Relaxed structures: I4/mmm TaNi2(001) on I-42d CuInS2(110)

9 cells of TaNi2(001) on 2 of CuInS2(110), with [2-10] along [1-11]; the film is strained by +1.9% and −4.3% in the plane and +1.2% along its normal. The learned potential PET-MAD placed the film on the substrate, for up to three pairs of terminations. DFT then relaxed up to 6 Å on each side of the interface, with the rest of the substrate held and the rest of the film rigid, and the same atoms of each slab alone.

The interface (24 Cu, 24 In, 54 Ni, 48 S and 27 Ta atoms), relaxed in r2SCAN+rVV10:
177
Lattice="6.7768 0 0 2.1414 12.7362 0 0 0 48" pbc="T T F"
S 1.046 3.769 7.194
S 5.505 10.137 7.194
S 5.702 0.843 7.318
S 3.384 7.211 7.318
In 1.35 5.997 7.926
In 5.809 12.365 7.926
Cu 5.923 2.984 7.994
Cu 3.605 9.352 7.994
Cu 2.058 3.312 9.176
Cu 6.517 9.68 9.176
In 0.067 0.03 9.343
S 4.342 3.916 9.263
In 4.526 6.399 9.343
S 2.024 10.284 9.263
S 2.329 0.976 9.483
S 6.788 7.344 9.483
S 1.138 4.064 11.168
S 5.597 10.432 11.168
Cu 3.407 -0.001 11.278
In 5.593 3.179 11.278
Cu 1.089 6.367 11.278
In 3.276 9.547 11.278
S 5.591 0.704 11.403
S 3.273 7.072 11.403
S 2.187 0.704 13.114
S 6.646 7.072 13.114
Cu 0 0 13.227
In 2.23 3.184 13.227
Cu 4.459 6.368 13.227
In 6.689 9.552 13.227
S 4.546 4.072 13.34
S 2.228 10.441 13.34
S 5.705 0.888 15.058
S 3.387 7.257 15.058
In 3.388 0 15.171
Cu 5.618 3.184 15.171
In 1.071 6.368 15.171
Cu 3.3 9.552 15.171
S 1.028 3.888 15.284
S 5.487 10.256 15.284
S 4.416 3.888 17.002
S 2.099 10.256 17.002
In 0 0 17.114
Cu 2.23 3.184 17.114
In 4.459 6.368 17.114
Cu 6.689 9.552 17.114
S 2.316 0.888 17.227
S 6.775 7.257 17.227
S 1.157 4.072 18.945
S 5.617 10.441 18.945
Cu 3.388 0 19.058
In 5.618 3.184 19.058
Cu 1.071 6.368 19.058
In 3.3 9.552 19.058
S 5.575 0.704 19.171
S 3.257 7.072 19.171
S 2.187 0.704 20.889
S 6.646 7.072 20.889
Cu 0 0 21.001
In 2.23 3.184 21.001
Cu 4.459 6.368 21.001
In 6.689 9.552 21.001
S 4.546 4.072 21.114
S 2.228 10.441 21.114
S 5.705 0.888 22.832
S 3.387 7.257 22.832
In 3.388 0 22.945
Cu 5.618 3.184 22.945
In 1.071 6.368 22.945
Cu 3.3 9.552 22.945
S 1.028 3.888 23.058
S 5.487 10.256 23.058
S 4.256 3.893 24.622
In 4.532 6.342 24.82
Cu 6.849 9.569 24.762
In 6.748 0.004 24.939
Cu 2.124 3.103 24.903
S 2.252 10.234 24.881
S 6.827 7.296 24.986
S 2.297 0.863 25.062
S 0.897 4.184 26.477
S 5.859 10.513 26.593
In 5.332 3.295 26.733
In 3.683 9.379 26.775
S 5.468 0.827 26.928
Cu 1.184 6.475 26.87
Cu 3.237 0.002 27.006
S 3.456 6.887 26.975
S 6.876 7.426 28.629
Cu 4.979 6.153 28.737
In 6.986 10.779 28.827
In 0.967 3.766 28.875
Cu 6.447 0.789 28.998
S 4.361 3.975 29.036
S 2.147 0.148 29.076
S 3.208 9.439 29.269
Ni 7.029 6.005 30.322
Ni 8.062 8.547 30.281
Ni 2.443 11.431 30.277
Ni 4.411 0.307 30.351
Ni 1.493 1.793 30.411
Ni 5.715 2.854 30.35
Ni 2.729 4.671 30.389
Ni 3.858 7.541 30.401
Ni 5.102 10.023 30.43
Ta 4.865 5.253 31.529
Ta 3.591 2.429 31.646
Ta 6 8.063 31.638
Ta 4.499 12.309 31.589
Ta 6.355 0.916 31.737
Ta 7.197 10.889 31.673
Ta 0.805 3.823 31.766
Ta 2.059 6.624 31.808
Ta 3.171 9.47 31.856
Ni 4.275 0.342 32.977
Ni 1.636 1.616 32.983
Ni 5.554 3.101 32.96
Ni 2.877 4.525 32.974
Ni 6.755 6.007 32.986
Ni 4.098 7.268 33.013
Ni 7.941 8.774 33.004
Ni 5.231 10.183 33.007
Ni 2.519 11.589 32.983
Ni 6.344 0.994 34.291
Ni 3.572 2.429 34.279
Ni 0.815 3.807 34.285
Ni 4.83 5.186 34.27
Ni 2.028 6.645 34.304
Ni 6.008 8.086 34.296
Ni 3.247 9.431 34.318
Ni 7.254 10.931 34.266
Ni 4.484 12.28 34.289
Ta 4.345 0.275 35.623
Ta 1.571 1.69 35.623
Ta 5.574 3.105 35.623
Ta 2.8 4.52 35.623
Ta 6.803 5.935 35.623
Ta 4.029 7.35 35.623
Ta 8.031 8.765 35.623
Ta 5.258 10.181 35.623
Ta 2.484 11.596 35.623
Ni 6.346 0.983 36.941
Ni 3.572 2.398 36.941
Ni 0.798 3.813 36.941
Ni 4.801 5.229 36.941
Ni 2.027 6.644 36.941
Ni 6.03 8.059 36.941
Ni 3.256 9.474 36.941
Ni 7.259 10.889 36.941
Ni 4.485 12.304 36.941
Ni 4.344 0.275 38.217
Ni 1.57 1.69 38.217
Ni 5.573 3.105 38.217
Ni 2.799 4.52 38.217
Ni 6.802 5.935 38.217
Ni 4.028 7.351 38.217
Ni 8.031 8.766 38.217
Ni 5.257 10.181 38.217
Ni 2.483 11.596 38.217
Ta 6.344 0.976 39.593
Ta 3.571 2.391 39.593
Ta 0.796 3.806 39.593
Ta 4.799 5.221 39.593
Ta 2.025 6.637 39.593
Ta 6.028 8.052 39.593
Ta 3.254 9.467 39.593
Ta 7.257 10.882 39.593
Ta 4.483 12.297 39.593
Ni 4.342 0.269 40.855
Ni 1.568 1.684 40.855
Ni 5.571 3.1 40.855
Ni 2.797 4.515 40.855
Ni 6.8 5.93 40.855
Ni 4.026 7.345 40.855
Ni 8.028 8.76 40.855
Ni 5.254 10.175 40.855
Ni 2.481 11.59 40.855

The strained slab of I4/mmm TaNi2(001) alone (54 Ni and 27 Ta atoms), relaxed in r2SCAN+rVV10:
81
Lattice="6.7768 0 0 2.1414 12.7362 0 0 0 24" pbc="T T F"
Ni 4.339 0.284 6.779
Ni 1.57 1.674 6.78
Ni 5.578 3.093 6.78
Ni 2.793 4.53 6.779
Ni 6.802 5.919 6.78
Ni 4.032 7.339 6.78
Ni 8.024 8.776 6.779
Ni 5.257 10.165 6.78
Ni 2.487 11.585 6.78
Ta 6.346 0.973 8.05
Ta 3.568 2.4 8.044
Ta 0.8 3.802 8.05
Ta 4.8 5.218 8.049
Ta 2.023 6.645 8.044
Ta 6.032 8.047 8.05
Ta 3.255 9.464 8.049
Ta 7.255 10.891 8.044
Ta 4.486 12.293 8.05
Ni 4.334 0.297 9.396
Ni 1.576 1.669 9.393
Ni 5.574 3.091 9.394
Ni 2.789 4.542 9.396
Ni 6.808 5.914 9.393
Ni 4.029 7.338 9.394
Ni 8.02 8.787 9.396
Ni 5.263 10.158 9.393
Ni 2.484 11.582 9.393
Ni 6.348 0.973 10.668
Ni 3.563 2.412 10.666
Ni 0.8 3.797 10.668
Ni 4.802 5.22 10.668
Ni 2.018 6.657 10.666
Ni 6.032 8.041 10.668
Ni 3.257 9.465 10.668
Ni 7.25 10.903 10.666
Ni 4.487 12.287 10.668
Ta 4.343 0.27 12.003
Ta 1.569 1.685 12.003
Ta 5.572 3.1 12.003
Ta 2.798 4.515 12.003
Ta 6.801 5.931 12.003
Ta 4.027 7.346 12.003
Ta 8.03 8.761 12.003
Ta 5.256 10.176 12.003
Ta 2.482 11.591 12.003
Ni 6.344 0.978 13.321
Ni 3.571 2.393 13.321
Ni 0.796 3.809 13.321
Ni 4.799 5.224 13.321
Ni 2.025 6.639 13.321
Ni 6.028 8.054 13.321
Ni 3.254 9.469 13.321
Ni 7.257 10.884 13.321
Ni 4.483 12.299 13.321
Ni 4.342 0.27 14.597
Ni 1.569 1.685 14.597
Ni 5.571 3.1 14.597
Ni 2.797 4.516 14.597
Ni 6.8 5.931 14.597
Ni 4.026 7.346 14.597
Ni 8.029 8.761 14.597
Ni 5.255 10.176 14.597
Ni 2.481 11.591 14.597
Ta 6.343 0.971 15.973
Ta 3.569 2.387 15.973
Ta 0.795 3.802 15.973
Ta 4.798 5.217 15.973
Ta 2.024 6.632 15.973
Ta 6.027 8.047 15.973
Ta 3.253 9.462 15.973
Ta 7.255 10.877 15.973
Ta 4.481 12.293 15.973
Ni 4.34 0.265 17.235
Ni 1.566 1.68 17.235
Ni 5.569 3.095 17.235
Ni 2.795 4.51 17.235
Ni 6.798 5.925 17.235
Ni 4.024 7.34 17.235
Ni 8.027 8.755 17.235
Ni 5.253 10.171 17.235
Ni 2.479 11.586 17.235
